Relaxed crystal structures

K3Ca2SbO6 (C2/m), relaxed in r2SCAN+rVV10:
{"group": "C2/m", "cell": {"a": 5.833, "b": 10.087, "c": 6.388, "beta": 107.82}, "sites": [["K", "2a", 0, 0, 0], ["K", "4g", 0, 0.3282, 0], ["Ca", "4h", 0, 0.1664, 0.5], ["Sb", "2d", 0, 0.5, 0.5], ["O", "4i", 0.2727, 0, 0.6867], ["O", "8j", 0.2076, 0.3545, 0.6854]]}

SrCa4O5 (C2/m), relaxed in r2SCAN+rVV10:
{"group": "C2/m", "cell": {"a": 11.391, "b": 3.429, "c": 8.424, "beta": 119.49}, "sites": [["Sr", "2a", 0, 0, 0], ["Ca", "4i", 0.1982, 0, 0.7963], ["Ca", "4i", 0.3992, 0, 0.5955], ["O", "2c", 0, 0, 0.5], ["O", "4i", 0.2038, 0, 0.3082], ["O", "4i", 0.3949, 0, 0.1073]]}

SrCa4O5 (R-3m), relaxed in r2SCAN+rVV10:
{"group": "R-3m", "cell": {"a": 3.429, "c": 42.095}, "sites": [["Sr", "3a", 0, 0, 0], ["Ca", "6c", 0, 0, 0.1992], ["Ca", "6c", 0, 0, 0.4025], ["O", "6c", 0, 0, 0.1017], ["O", "6c", 0, 0, 0.2967], ["O", "3b", 0, 0, 0.5]]}
